Relaxed surfaces of Cr9S14 (P6/m)

Miller indices refer to the conventional cell with roughly a = 13.7 Å, c = 3.4 Å. A slab's termination, or an adsorbate's site, needn't be the most stable one. Unless it was free, the lattice is the bulk crystal's, which may come from another functional.

A (10-10) slab (9 Cr and 14 S atoms, net moment 9.4 μB), relaxed in r2SCAN with the first 12 atoms held:
23
Lattice="3.4498 0 0 0 13.623 0 0 0 26.187" pbc="T T F"
Cr 1.725 7.966 10.99
S 0 3.458 11.982
Cr 1.725 4.98 12.164
S 0 6.812 12.439
S 1.725 9.487 12.938
S 0 12.343 13.239
Cr 1.725 7.489 14.163
S 1.725 1.77 14.304
Cr 0 3.406 14.405
Cr 0 10.217 14.405
S 1.725 5.042 14.507
Cr 1.725 12.946 14.648
S 1.725 7.328 7.195
Cr 0 7.01 8.582
S 1.725 5.882 9.848
S 0 8.951 9.772
S 0 8.097 15.573
S 1.725 10.934 15.844
S 0 0.021 16.575
Cr 1.725 1.837 16.574
S 0 3.338 16.843
Cr 1.725 12.162 17.83
S 0 11.432 19.059

A (13-41) slab (45 Cr and 70 S atoms, net moment 43.1 μB), relaxed in r2SCAN with the first 49 atoms held:
115
Lattice="14.053 0 0 4.0624 16.6191 0 0 0 27.8716" pbc="T T F"
Cr 8.145 1.963 11.532
S 6.603 3.969 11.497
Cr 6.836 6.488 11.588
S 12.814 13.45 11.826
S 11.965 5.493 11.898
Cr 2.455 7.132 11.893
S 6.997 8.77 11.888
Cr 11.512 15.441 11.893
S 6.148 0.813 11.96
Cr 12.126 7.776 12.198
S 12.359 10.294 12.289
Cr 10.817 12.301 12.254
S 9.503 14.19 12.417
Cr 4.404 4.635 12.559
S 15.61 11.199 12.551
S 8.773 5.964 12.8
S 14.498 7.955 12.866
Cr 9.058 8.31 13.08
S 3.617 8.664 13.294
S 9.342 10.655 13.361
S 2.505 5.42 13.609
Cr 13.711 11.984 13.601
S 8.613 2.429 13.743
Cr 7.298 4.318 13.906
S 5.756 6.325 13.872
Cr 5.989 8.843 13.963
S 11.967 15.806 14.2
Cr 6.603 1.178 14.267
S 5.302 3.169 14.334
S 11.118 7.849 14.272
Cr 15.661 9.487 14.267
S 6.151 11.126 14.262
Cr 11.279 10.131 14.572
Cr 9.97 14.656 14.629
S 11.512 12.65 14.663
S 8.656 16.546 14.791
Cr 3.557 6.99 14.933
S 14.763 13.554 14.925
S 7.926 8.319 15.174
S 13.651 10.31 15.24
Cr 8.211 10.665 15.454
S 2.77 11.02 15.668
S 8.495 13.011 15.735
S 15.712 7.776 15.983
Cr 12.865 14.339 15.975
S 7.766 4.784 16.117
S 4.909 8.68 16.246
Cr 6.452 6.674 16.28
Cr 5.143 11.199 16.337
S 9.151 3.682 7.227
S 2.813 6.221 7.719
S 5.348 3.914 8.485
S 13.839 14.581 8.487
Cr 10.731 3.984 8.591
S 10.986 6.137 8.632
S 12.771 3.433 8.842
S 7.417 1.627 9.135
Cr 15.504 7.269 9.057
Cr 7.732 4.056 9.174
Cr 12.674 16.192 9.333
S 13.687 11.145 9.393
Cr 3.436 4.84 9.507
S 7.841 6.38 9.508
Cr 12.365 13.105 9.614
S 13.235 8.012 9.747
S 10.878 14.986 9.656
Cr 12.923 5.609 9.83
Cr 11.8 10.026 10.048
S 10.397 11.817 9.999
Cr 5.398 2.422 10.24
S 2.45 8.885 10.22
S 9.686 3.643 10.501
S 15.306 5.523 10.475
Cr 9.89 6.023 10.738
S 4.466 6.33 10.905
S 10.199 8.35 10.973
S 3.394 3.072 11.134
Cr 14.555 9.669 11.207
S 9.446 0.051 11.334
S 7.086 1.55 16.566
Cr 5.802 3.566 16.609
S 10.262 10.195 16.648
Cr 14.819 11.849 16.63
S 5.273 13.484 16.596
S 4.44 5.51 16.701
Cr 10.414 12.459 16.95
Cr 5.052 0.371 17.02
S 10.648 15.05 17.064
S 3.811 2.319 17.206
Cr 2.716 9.296 17.33
S 13.886 15.907 17.381
S 7.051 10.718 17.583
S 12.797 12.645 17.623
Cr 7.32 13.175 17.86
S 16.035 13.433 18.072
S 7.646 15.493 18.181
S 14.813 10.085 18.305
Cr 11.892 16.6 18.281
S 6.893 7.159 18.526
Cr 5.503 8.956 18.476
Cr 4.345 13.167 18.577
S 4.022 10.907 18.826
S 6.439 3.994 18.856
Cr 4.929 5.857 18.912
S 9.369 12.636 19.03
Cr 13.844 14.133 19.007
S 3.612 7.817 19.138
Cr 9.649 14.899 19.14
Cr 4.67 2.765 19.188
S 5.827 0.721 19.502
Cr 15.805 11.686 19.498
S 6.027 13.452 19.863
S 11.958 15.063 20.014
S 3.504 4.35 20.074
S 14.433 12.76 20.809

A (31-41) slab (45 Cr and 70 S atoms, net moment 42 μB), relaxed in r2SCAN with the first 47 atoms held:
115
Lattice="14.053 0 0 -4.0624 16.6191 0 0 0 27.9658" pbc="T T F"
Cr 8.145 1.564 11.636
Cr 8.53 6.254 11.858
S 9.538 8.327 11.948
S 4.945 10.039 11.888
S 7.45 3.969 12.003
S 6.158 6.921 12.043
S 2.995 13.137 12.017
S 10.467 5.039 12.373
Cr 11.598 7.132 12.399
S -1.323 9.225 12.425
Cr 2.541 15.441 12.399
S 6.148 1.127 12.782
S 2.986 7.343 12.756
S 1.694 10.294 12.795
S 4.199 4.224 12.91
S -0.394 5.936 12.85
Cr 0.614 8.01 12.94
Cr 0.998 12.7 13.163
S 9.459 1.712 13.526
Cr 3.893 11.351 13.469
Cr 4.995 8.31 13.586
S 0.531 14.907 13.646
Cr 6.098 5.268 13.704
Cr 8.992 3.919 14.01
Cr 9.377 8.609 14.232
S 10.385 10.683 14.322
S 5.791 12.395 14.262
S 8.297 6.325 14.378
S 7.005 9.276 14.417
S 3.842 15.492 14.391
S 11.314 7.394 14.747
Cr 7.45 1.178 14.773
Cr -1.608 9.487 14.773
S -0.476 11.581 14.799
S 3.833 9.698 15.13
S 6.995 3.482 15.156
S 0.452 8.292 15.224
S 2.541 12.65 15.169
S 5.046 6.58 15.284
Cr 1.46 10.365 15.314
Cr 1.845 15.055 15.537
Cr 4.74 13.706 15.843
S 10.306 4.067 15.901
S 5.44 0.644 16.02
Cr 5.842 10.665 15.96
Cr 6.945 7.624 16.078
Cr 9.839 6.275 16.384
S 2.397 4.91 7.46
S 3.149 14.075 8.471
Cr 2.194 6.582 9.008
Cr 3.303 3.823 9.138
S 8.709 5.888 9.55
S 4.072 7.678 9.512
S 6.685 1.68 9.581
S 5.323 4.617 9.631
S 2.146 10.822 9.58
Cr 2.968 15.931 9.564
Cr 7.853 3.791 9.723
S 9.727 2.605 10.007
S 12.871 3.826 10.008
S 11.793 6.87 10.044
S 3.423 1.92 10.085
Cr 10.756 4.743 10.142
Cr 1.736 13.102 10.112
S 0.773 8.002 10.287
S 1.089 15.375 10.535
S 2.06 4.991 10.605
Cr -0.378 5.782 10.619
Cr 0.333 10.359 10.908
Cr 3.038 9.048 11.073
S 4.523 15.956 11.138
S -0.298 12.526 11.221
Cr 5.271 2.87 11.266
Cr 4.158 5.972 11.263
Cr 10.164 10.962 16.626
S -2.871 13.043 16.671
S 8.73 1.225 16.775
S 9.117 8.694 16.781
S 6.609 14.779 16.774
S 7.819 11.628 16.895
Cr 8.327 3.549 17.1
S -1.93 9.742 17.144
S 0.364 13.943 17.115
Cr -0.795 11.86 17.157
S 7.82 5.827 17.526
S 4.701 12.075 17.537
S 5.846 8.909 17.644
S 1.256 10.656 17.605
S 3.362 15.058 17.588
Cr 2.305 12.687 17.66
Cr 6.688 0.772 17.975
Cr 5.366 16.042 18.248
S 11.141 6.411 18.323
S 6.337 3.029 18.4
Cr 7.759 9.853 18.476
Cr 6.659 13.092 18.468
Cr 10.47 8.552 18.648
Cr -2.936 13.397 18.869
S 9.773 3.576 18.979
S 10.083 10.879 19.21
S -2.037 15.341 19.155
Cr 0.055 14.307 19.34
Cr 9.103 5.831 19.425
S -1.099 12.246 19.515
S 8.87 13.968 19.492
S 1.144 16.368 19.61
Cr 7.899 3.026 19.949
Cr 3.049 15.095 19.866
S 8.266 0.701 20.016
S 8.665 8.086 19.986
S 2.044 13.062 19.958
S 5.452 14.5 19.961
S 6.718 11.229 20.093
Cr 8.705 12.046 20.518
S 7.727 4.844 21.094

A (20-21) slab (36 Cr and 56 S atoms, net moment 32 μB), relaxed in r2SCAN:
92
Lattice="13.623 0 0 6.8115 13.6673 0 0 0 26.2941" pbc="T T F"
S 5.096 3.998 7.095
S 17.037 6.959 7.384
Cr 7.378 4.092 7.659
S 9.333 2.94 7.755
S 13.646 6.94 7.783
S 14.606 9.862 7.794
S 15.451 13.156 7.79
S 8.098 6.145 8.136
Cr 12.729 8.885 8.646
Cr 5.107 2.329 8.67
Cr 3.638 5.037 8.711
Cr 13.782 11.812 8.737
Cr 10.085 4.962 8.761
Cr 15.589 7.759 8.76
Cr 8.07 1.256 8.947
S 12.24 4.108 9.035
S 11.649 10.825 9.254
S 5.946 0.282 9.391
S 10.955 7.154 9.366
S 6.84 3.364 9.748
Cr 12.929 6.009 9.82
S 3.431 3.01 9.973
S 15.48 5.83 10.083
S 5.088 6.067 10.149
Cr 7.514 5.801 10.391
S 16.927 8.867 10.355
S 13.647 8.562 10.74
S 9.513 4.669 10.949
S 14.586 11.629 10.862
S 8.921 1.074 11.047
S 8.113 7.875 11.108
Cr 4.988 4.065 11.406
Cr 12.493 10.647 11.426
Cr 6.828 0 11.624
Cr 3.401 6.825 11.647
Cr 10.236 6.838 11.639
Cr 7.998 2.994 11.957
Cr 15.467 9.605 11.958
S 12.383 5.835 12.118
S 11.553 12.608 12.228
S 10.919 8.984 12.404
S 5.919 2.043 12.481
S 6.824 5.119 12.643
S 3.437 4.769 12.922
Cr 12.92 7.895 12.965
S 5.039 7.806 13.106
S 15.396 7.603 13.188
Cr 7.514 7.514 13.329
S 16.998 10.64 13.372
S 13.611 10.29 13.651
S 14.516 13.366 13.813
S 9.515 6.425 13.89
S 8.882 2.801 14.066
S 8.052 9.574 14.176
Cr 4.968 5.804 14.336
Cr 12.436 12.415 14.337
Cr 17.033 8.584 14.647
Cr 6.795 1.742 14.67
Cr 10.199 8.571 14.655
Cr 7.942 4.762 14.868
Cr 15.447 11.344 14.888
S 4.702 0.668 15.247
S 12.321 7.534 15.186
S 10.922 10.74 15.345
S 5.848 3.78 15.432
S 6.787 6.847 15.554
S 3.508 6.542 15.939
Cr 12.921 9.608 15.903
S 15.346 9.342 16.145
S 4.955 9.579 16.211
S 17.003 12.399 16.322
Cr 7.505 9.4 16.474
S 13.595 12.045 16.546
S 7.677 1.46 16.903
S 9.479 8.255 16.928
S 8.785 4.584 17.04
Cr 5.553 0.486 17.347
S 8.194 11.301 17.259
Cr 4.846 7.65 17.534
Cr 10.349 10.447 17.533
Cr 6.652 3.597 17.557
Cr 7.705 6.524 17.648
Cr 16.797 10.372 17.583
Cr 15.328 13.08 17.624
S 12.337 9.264 18.158
S 4.983 2.253 18.504
S 5.828 5.547 18.5
S 6.788 8.469 18.511
S 11.101 12.468 18.539
Cr 13.057 11.316 18.635
S 17.02 8.45 18.91
S 15.339 11.411 19.199

A (31-41) slab (45 Cr and 70 S atoms, net moment 40 μB), relaxed in r2SCAN with the first 47 atoms held:
115
Lattice="14.053 0 0 -4.0624 16.6191 0 0 0 27.9081" pbc="T T F"
Cr 6.755 0.792 11.524
Cr 5.587 16.061 11.831
S 11.153 6.423 11.888
Cr 6.689 13.02 11.948
S 6.287 2.999 12.008
Cr 7.792 9.979 12.065
Cr 10.686 8.63 12.371
S 11.548 0.486 12.624
Cr -2.982 13.32 12.594
S 9.991 11.036 12.739
S -1.974 15.394 12.684
S 9.598 3.584 12.752
S 8.699 13.987 12.778
Cr 9.144 5.888 13.135
S -1.046 12.105 13.109
Cr 0.086 14.198 13.135
S 1.218 16.291 13.161
S 8.297 0.741 13.531
S 8.689 8.193 13.517
S 5.526 14.409 13.491
S 6.74 11.291 13.646
S 2.146 13.002 13.586
Cr 3.154 15.076 13.676
Cr 7.601 3.147 13.898
Cr 10.496 1.798 14.205
S -2.053 8.778 14.262
Cr 7.536 15.376 14.322
S 7.134 5.354 14.382
Cr 8.638 12.335 14.439
Cr -2.52 10.985 14.745
S 12.395 2.842 14.998
Cr -2.135 15.675 14.968
S 2.935 1.13 15.058
S 10.445 5.94 15.126
S -3.216 13.391 15.113
S 9.546 16.342 15.153
S 6.127 2.028 15.535
Cr 9.991 8.244 15.509
S -0.199 14.46 15.483
Cr 0.933 16.553 15.509
S 10.436 0.145 15.865
S 9.144 3.097 15.905
S 9.536 10.548 15.892
Cr 8.064 0.812 16.05
S 7.587 13.646 16.02
S 2.993 15.358 15.96
Cr 8.448 5.502 16.273
S 8.946 2.185 6.829
Cr 8.723 4.011 7.942
S 8.392 6.377 7.89
S 10.419 10.684 7.938
S 5.814 12.281 7.853
S 3.853 15.529 7.908
Cr 9.526 8.596 8.034
S 7.136 9.222 7.954
S 0.656 8.879 8.181
S 11.483 7.418 8.296
S -0.696 11.794 8.397
Cr 7.527 1.182 8.465
Cr -1.605 9.569 8.48
S 2.545 12.75 8.719
S 6.85 3.457 8.905
Cr 1.184 10.827 8.919
Cr 4.798 13.6 9.277
Cr 2.069 15.075 9.263
S 10.275 4.044 9.507
Cr 6.105 10.651 9.487
S 5.492 0.628 9.568
Cr 7.209 7.669 9.657
Cr 9.949 6.31 9.908
S 6.61 14.733 10.237
S 9.205 8.648 10.32
Cr 10.246 11.014 10.255
S -2.868 13.103 10.318
S 8.783 1.228 10.381
S 7.913 11.663 10.403
Cr 8.276 3.506 10.798
S -1.867 9.769 10.751
Cr -0.836 11.919 10.761
S 0.386 13.983 10.788
S 4.73 12.003 10.995
S 7.9 5.845 11.108
S 5.951 8.893 11.131
S 1.255 10.722 11.12
S 3.42 15.004 11.148
Cr 2.369 12.762 11.248
Cr 11.299 4.143 16.503
Cr 12.438 1.129 16.667
S 7.965 7.724 16.712
S -1.24 11.186 16.701
Cr 9.498 14.66 16.834
Cr -1.843 13.367 16.996
S -0.801 5.176 17.201
Cr 2.879 1.293 17.279
S 0.488 2.137 17.348
S 11.398 8.268 17.549
S -2.325 15.723 17.664
Cr 5.856 2.328 17.77
Cr 10.754 10.65 17.825
S 4.783 0.219 17.863
S 3.738 3.242 17.881
S 6.98 4.429 17.945
Cr 8.885 3.212 18.216
S 11.331 2.547 18.25
S 10.394 12.901 18.326
S 7.905 1.172 18.359
S 8.394 16.023 18.369
S 9.891 5.477 18.459
Cr 9.355 7.893 18.452
Cr 12.056 6.21 18.744
Cr 0.234 0.544 18.877
Cr -0.705 3.507 18.932
S 9.273 9.84 19.433
S -0.04 1.898 20.535
S 12.744 5.103 20.484

A (30-31) slab (36 Cr and 56 S atoms, net moment 32 μB), relaxed in r2SCAN with the first 36 atoms held:
92
Lattice="13.623 0 0 6.8115 15.694 0 0 0 25.7844" pbc="T T F"
Cr 7.489 9.94 10.722
S 3.458 7.162 10.864
Cr 12.469 14.964 10.904
S 5.906 4.44 10.958
S 8.092 12.136 11.09
S 4.739 1.33 11.392
S 9.487 9.019 11.53
Cr 15.455 14.082 11.678
Cr 10.217 11.26 11.859
Cr 17.029 11.26 11.859
Cr 4.98 8.437 12.041
S 10.948 13.5 12.188
S 8.884 5.495 12.327
S 12.343 10.383 12.629
S 7.717 2.385 12.76
Cr 7.966 7.555 12.815
S 16.976 15.357 12.854
Cr 12.946 12.579 12.996
S 18.665 12.473 13.089
Cr 6.812 4.55 13.156
S 6.812 9.781 13.156
S 15.393 12.321 13.223
S 13.623 15.013 13.156
Cr 7.489 12.215 13.316
Cr 5.657 1.545 13.497
S 17.081 9.437 13.458
S 5.906 6.715 13.551
S 8.092 14.411 13.683
S 4.739 3.605 13.985
S 9.487 11.294 14.124
Cr 8.643 0.663 14.271
Cr 10.217 13.535 14.453
Cr 17.029 13.535 14.453
Cr 4.98 10.712 14.634
S 4.136 0.081 14.781
S 8.884 7.77 14.92
S 8.255 1.203 6.738
S 14.418 13.362 7.511
S 16.732 10.671 7.681
Cr 7.612 3.013 7.827
S 6.763 5.292 7.948
S 5.037 7.872 7.896
Cr 13.617 15.667 8.064
Cr 7.463 7.613 8.327
S 5.728 2.052 8.455
S 8.124 9.8 8.485
Cr 12.532 12.796 8.613
S 11.517 14.761 8.784
S 9.521 6.708 8.86
Cr 15.555 11.911 9.062
Cr 17.173 9.02 9.272
Cr 10.195 8.882 9.358
Cr 5.123 6.254 9.537
S 11.004 11.196 9.519
S 12.425 8.3 9.639
S 8.828 3.187 9.678
S 7.735 0.103 10.16
Cr 8.012 5.291 10.169
S 17.016 13.113 10.271
S 15.38 10.066 10.514
S 5.057 10.224 10.495
Cr 12.953 10.275 10.461
Cr 6.776 2.243 10.577
S 6.826 7.483 10.563
S 13.649 12.726 10.587
Cr 7.845 9.811 15.246
S 12.326 12.619 15.21
S 7.646 4.686 15.41
S 10.141 1.94 15.505
Cr 6.738 6.91 15.643
Cr 12.951 14.797 15.563
S 18.719 14.818 15.644
S 6.763 1.535 15.692
S 15.394 14.557 15.817
S 6.83 12.008 15.868
Cr 7.604 14.443 15.87
S 17.035 11.697 16.025
Cr 5.53 3.996 16.21
S 5.927 9.013 16.195
S 1.189 0.785 16.593
S 4.816 5.96 16.651
S 9.512 13.599 16.73
Cr 8.402 2.745 16.783
Cr 3.397 0.163 16.927
Cr 10.097 0.079 17.026
Cr 18.526 13.039 16.983
S 4.046 2.393 17.411
S 12.27 14.905 17.785
Cr 6.041 1.408 17.881
S 6.757 3.624 18.21
S 8.51 1.123 18.398
S 17.614 14.173 18.602

A (22-41) slab (45 Cr and 70 S atoms, net moment 42 μB), relaxed in r2SCAN with the first 57 atoms held:
115
Lattice="15.2706 0 0 -2.9591 14.9812 0 0 0 29.3859" pbc="T T F"
Cr 8.648 14.436 11.467
S 11.512 11.856 11.643
Cr 8.944 1.21 11.806
S 10.724 6.07 11.768
S 13.744 0.123 12.025
S -1.11 6.103 11.987
S 8.903 3.381 12.589
S 9.32 9.361 12.551
S 12.34 3.414 12.808
Cr -1.15 8.273 12.77
S 8.593 12.608 12.933
Cr 11.457 10.029 13.109
Cr -0.017 12.801 13.408
S 7.587 0.1 13.547
S 10.753 0.696 13.5
Cr 12.311 5.69 13.5
S -1.4 10.684 13.5
S 1.766 11.28 13.452
S 5.093 11.67 13.463
Cr 3.197 13.181 13.5
Cr 10.832 13.181 13.5
S 1.301 14.691 13.537
Cr 6.41 13.56 13.591
Cr 13.166 1.352 13.89
S -2.2 13.753 14.067
Cr 10.502 3.107 14.229
S 12.283 7.967 14.192
S 0.032 2.02 14.448
S 0.449 8 14.411
S 10.462 5.277 15.012
S 10.879 11.257 14.975
S 13.899 5.31 15.231
Cr 0.409 10.17 15.194
S 10.152 14.505 15.356
Cr -2.255 11.926 15.533
Cr 1.542 14.698 15.832
Cr 0.079 0.096 15.923
Cr 7.714 0.096 15.923
S 12.311 2.593 15.923
Cr -1.4 7.587 15.923
S 0.158 12.581 15.923
S 3.324 13.177 15.876
S 6.651 13.567 15.886
Cr 10.928 0.476 16.015
S 5.818 1.607 15.961
S 9.145 1.997 15.971
Cr -0.546 3.248 16.314
S 2.318 0.669 16.491
S -1.429 9.864 16.615
Cr 12.061 5.004 16.653
S 2.008 9.897 16.835
S 1.591 3.916 16.872
S 12.021 7.174 17.436
S 12.437 13.154 17.399
Cr 1.967 12.067 17.617
S 0.187 7.207 17.655
S 14.669 1.421 17.78
S 10.512 2.93 6.988
S 6.235 14.659 7.919
S 2.11 8.532 8
Cr 10.773 4.601 8.321
S -1.272 7.524 8.532
S 4.689 11.983 8.542
S 10.769 6.959 8.607
Cr 9.251 1.904 8.739
S -1.849 10.915 8.706
S 1.282 11.546 8.749
Cr 12.223 8.985 8.762
Cr 0.054 9.473 8.751
Cr 3.051 10.281 8.826
S 9.966 9.865 9.178
Cr 7.008 12.644 9.168
S 9.014 4.166 9.531
Cr 4.561 14.26 9.467
S 12.545 4.213 9.567
S 9.188 13.195 9.577
S 7.352 1.47 10.117
Cr 12.609 6.428 10.281
S 10.803 1.515 10.381
S 6.986 10.685 10.382
Cr 10.071 8.161 10.706
S 0.194 9.414 11.038
S 3.453 9.871 10.953
Cr -1.59 10.973 11.036
Cr 9.23 11.233 11.001
S 6.209 13.756 11.035
Cr 10.724 3.773 11.123
S 12.299 8.754 11.05
Cr 1.547 11.374 11.1
Cr 4.909 11.674 11.136
S -0.322 12.876 11.143
S 3.064 13.225 11.126
Cr -0.661 13.755 17.956
Cr 6.193 1.478 18.161
Cr 9.298 2.036 18.237
Cr 12.425 2.451 18.24
S 7.949 0.084 18.289
S 11.193 0.548 18.339
Cr 1.632 1.98 18.296
Cr 0.1 9.55 18.298
S 10.712 3.94 18.433
S 13.828 4.499 18.529
S 1.829 14.425 18.479
S 3.931 2.622 18.67
Cr 0.934 5.069 18.708
S 7.386 3.2 18.834
Cr 13.638 6.927 18.924
S 0.23 11.741 19.108
S 2.952 5.807 19.667
S 1.744 0.074 19.809
Cr 3.803 0.889 20.121
S -1.237 8.757 20.055
S 0.964 3.258 20.2
Cr 3.067 3.777 20.396
S 4.002 2.405 21.834

A (22-41) slab (45 Cr and 70 S atoms, net moment 43.7 μB), relaxed in r2SCAN with the first 46 atoms held:
115
Lattice="15.2706 0 0 -2.9591 14.9812 0 0 0 27.5203" pbc="T T F"
Cr 8.648 14.436 11.467
S 11.512 11.856 11.643
Cr 8.944 1.21 11.806
S 10.724 6.07 11.768
S 13.744 0.123 12.025
S -1.11 6.103 11.987
S 8.903 3.381 12.589
S 9.32 9.361 12.551
S 12.34 3.414 12.808
Cr -1.15 8.273 12.77
S 8.593 12.608 12.933
Cr 11.457 10.029 13.109
Cr -0.017 12.801 13.408
S 7.587 0.1 13.547
S 10.753 0.696 13.5
Cr 12.311 5.69 13.5
S -1.4 10.684 13.5
S 1.766 11.28 13.452
S 5.093 11.67 13.463
Cr 3.197 13.181 13.5
Cr 10.832 13.181 13.5
S 1.301 14.691 13.537
Cr 6.41 13.56 13.591
Cr 13.166 1.352 13.89
S -2.2 13.753 14.067
Cr 10.502 3.107 14.229
S 12.283 7.967 14.192
S 0.032 2.02 14.448
S 0.449 8 14.411
S 10.462 5.277 15.012
S 10.879 11.257 14.975
S 13.899 5.31 15.231
Cr 0.409 10.17 15.194
S 10.152 14.505 15.356
Cr -2.255 11.926 15.533
Cr 1.542 14.698 15.832
Cr 0.079 0.096 15.923
Cr 7.714 0.096 15.923
S 12.311 2.593 15.923
Cr -1.4 7.587 15.923
S 0.158 12.581 15.923
S 3.324 13.177 15.876
S 6.651 13.567 15.886
Cr 10.928 0.476 16.015
S 5.818 1.607 15.961
S 9.145 1.997 15.971
S 10.587 2.803 6.982
S 7.324 10.756 7.296
S 6.251 14.588 7.891
S 2.107 8.448 8.023
Cr 10.836 4.545 8.25
S 10.896 6.95 8.567
S -1.171 7.439 8.558
S 4.639 11.969 8.639
Cr 9.294 1.856 8.714
Cr 12.366 8.854 8.723
S -1.81 10.849 8.677
S 1.301 11.5 8.742
Cr 0.096 9.433 8.765
Cr 3.057 10.206 8.835
Cr 7.939 9.608 8.927
Cr 7.019 12.506 9.007
S 10.066 10.039 9.206
S 7.844 7.591 9.442
S 9.058 4.129 9.463
Cr 4.592 14.269 9.451
S 12.572 4.18 9.573
S 9.186 13.193 9.583
S 7.377 1.468 10.093
Cr 12.611 6.383 10.301
S 10.813 1.503 10.388
Cr 9.958 8.093 10.608
S 7.044 10.695 10.6
S 12.297 8.742 11.033
S 3.445 9.843 10.984
Cr -1.587 10.925 11.026
S 6.225 13.732 11.019
Cr 10.726 3.769 11.11
S 0.211 9.396 11.051
Cr 9.304 11.316 11.115
Cr 1.546 11.361 11.099
Cr 4.8 11.714 11.138
S -0.327 12.847 11.135
S 3.035 13.247 11.123
Cr -0.571 3.262 16.26
S 2.335 0.659 16.533
S -1.45 9.853 16.625
Cr 12.022 4.998 16.67
S 1.599 3.909 16.832
S 1.993 9.893 16.895
S 11.972 7.204 17.383
S 12.41 13.148 17.392
Cr 1.769 12.066 17.505
S 0.262 7.168 17.672
S 14.734 1.487 17.803
Cr -0.715 13.737 17.936
Cr 6.162 1.621 18.151
Cr 9.28 2.072 18.224
Cr 12.442 2.434 18.242
S 7.881 0.161 18.333
S 11.164 0.555 18.346
Cr 0.066 9.527 18.303
Cr 1.764 2.095 18.392
S 1.842 14.321 18.379
S 10.713 3.929 18.452
S 13.745 4.516 18.537
S 7.383 3.37 18.567
Cr 0.723 4.955 18.593
Cr 13.615 6.958 18.869
S 4.178 2.497 19.14
S 0.14 11.719 19.088
S 1.702 0.081 19.819
Cr 3.837 0.523 20.004
S -1.251 8.743 20.061
S 1.35 3.606 20.157

A (30-31) slab (36 Cr and 56 S atoms, net moment 32 μB), relaxed in r2SCAN with the first 36 atoms held:
92
Lattice="13.623 0 0 6.8115 15.694 0 0 0 25.7844" pbc="T T F"
Cr 7.489 9.94 10.722
S 3.458 7.162 10.864
Cr 12.469 14.964 10.904
S 5.906 4.44 10.958
S 8.092 12.136 11.09
S 4.739 1.33 11.392
S 9.487 9.019 11.53
Cr 15.455 14.082 11.678
Cr 10.217 11.26 11.859
Cr 17.029 11.26 11.859
Cr 4.98 8.437 12.041
S 10.948 13.5 12.188
S 8.884 5.495 12.327
S 12.343 10.383 12.629
S 7.717 2.385 12.76
Cr 7.966 7.555 12.815
S 16.976 15.357 12.854
Cr 12.946 12.579 12.996
S 18.665 12.473 13.089
Cr 6.812 4.55 13.156
S 6.812 9.781 13.156
S 15.393 12.321 13.223
S 13.623 15.013 13.156
Cr 7.489 12.215 13.316
Cr 5.657 1.545 13.497
S 17.081 9.437 13.458
S 5.906 6.715 13.551
S 8.092 14.411 13.683
S 4.739 3.605 13.985
S 9.487 11.294 14.124
Cr 8.643 0.663 14.271
Cr 10.217 13.535 14.453
Cr 17.029 13.535 14.453
Cr 4.98 10.712 14.634
S 4.136 0.081 14.781
S 8.884 7.77 14.92
S 8.286 1.337 6.741
S 14.575 13.618 7.5
S 16.974 10.681 7.658
Cr 7.562 3.015 7.883
S 6.769 5.278 7.927
S 5.052 7.85 7.891
Cr 6.831 0.021 8.077
S 13.621 10.713 8.094
Cr 7.469 7.61 8.323
S 5.686 2.098 8.493
S 8.096 9.807 8.472
Cr 12.728 12.794 8.515
S 11.573 14.765 8.768
S 9.519 6.717 8.861
Cr 15.567 11.705 8.897
Cr 17.228 8.994 9.301
Cr 10.138 8.906 9.363
Cr 5.122 6.239 9.533
S 10.952 11.198 9.574
S 8.82 3.198 9.689
S 12.321 8.169 9.881
S 7.745 0.13 10.175
Cr 8.003 5.309 10.17
S 16.931 13.062 10.24
Cr 12.918 10.197 10.314
S 15.448 10.031 10.535
S 5.083 10.234 10.505
Cr 6.775 2.24 10.593
S 6.826 7.475 10.553
S 13.646 12.794 10.634
Cr 7.843 9.812 15.248
S 12.328 12.615 15.218
S 7.717 4.666 15.435
S 10.231 1.922 15.453
Cr 12.948 14.779 15.523
S 6.806 1.589 15.716
Cr 6.738 6.887 15.663
S 18.701 14.83 15.671
S 15.404 14.584 15.828
S 6.834 12.01 15.875
Cr 7.604 14.442 15.883
S 17.048 11.705 16.035
Cr 5.59 3.812 16.077
S 5.925 8.996 16.197
Cr 8.545 2.803 16.615
S 1.283 0.767 16.715
S 9.545 13.629 16.739
S 5.057 5.797 16.852
Cr 10.138 0.103 17.029
Cr 3.477 0.155 16.967
Cr 18.533 13.042 17.025
S 4.355 2.407 17.587
S 12.354 14.84 17.789
Cr 6.252 1.23 17.896
S 8.54 1.382 18.425
S 17.601 14.258 18.623
